Computed properties of K2SrSnS4 (I-42m)

The starting structure is a guess, made by putting other elements into a structure that a learned potential had relaxed, and scaling its cell.

We optimised the atoms and lattice with plane-wave r2SCAN in our DFT code, keeping the symmetry. We then ran the hybrid HSE06 (our DFT code) on the result. For comparison we relaxed it with PBEsol (our DFT code) and the machine-learned potential SevenNet-0+D3(BJ).

Computing times, on virtual CPUs of a shared AMD EPYC server
Method | k-points | One run
r2SCAN (our DFT code) | 5×5×5 | 40 s on 1 CPU
PBEsol (our DFT code) | 5×5×5 | 22 s on 1 CPU
r2SCAN+D3(BJ) (our DFT code) | 5×5×5 | 31 s on 1 CPU
HSE06 (our DFT code) | 3×3×3 | 36 s on 1 CPU
DD-PBE0 (our DFT code) | 3×3×3 | 43 s on 1 CPU
SevenNet-0+D3(BJ) | n/a | under 1 s on 1 CPU
One run is the wall time to compute the 8-atom cell from scratch, at fixed geometry with those k-points, plus any analysis of its bands, orbitals and charges, which differs between methods. One run of DD-PBE0 (our DFT code) leaves out the run for its permittivity.

The formation energy's elemental references include the S8 molecule.

data_K2SrSnS4
_symmetry_space_group_name_H-M 'I-42m'
_symmetry_Int_Tables_number 121
_cell_length_a 7.7
_cell_length_b 7.7
_cell_length_c 7.315
_cell_angle_alpha 90
_cell_angle_beta 90
_cell_angle_gamma 90
loop_
_atom_site_label
_atom_site_fract_x
_atom_site_fract_y
_atom_site_fract_z
S1 0.3216 0.3216 0.1976
K1 0 0.5 0
Sr1 0 0 0
Sn1 0 0 0.5

Property | r2SCAN | HSE06 | PBEsol | SevenNet-0+D3(BJ)
Band gap (eV) | 2.87 | 3.47 | 2.30 | n/a
Formation energy (eV/atom) | −1.425 | n/a | −1.231 | −1.350
Volume per atom (Å³) | 27.10 | n/a | 26.06 | 26.02
Mean static permittivity | 9.2 | n/a | 9.8 | n/a
Harmonic-mean electron mass (m_e) | 0.426 | n/a | 0.365 | n/a
Harmonic-mean hole mass (m_e) | 1.55 | n/a | 1.49 | n/a

In r2SCAN the gap is indirect; the valence edge is mainly S p. HLE16 in the program VASP disagrees on the harmonic-mean electron mass, giving 1.163 m_e.

At 0 K, r2SCAN finds no imaginary vibration at the zone centre, though PBEsol finds almost no stiffness against one strain.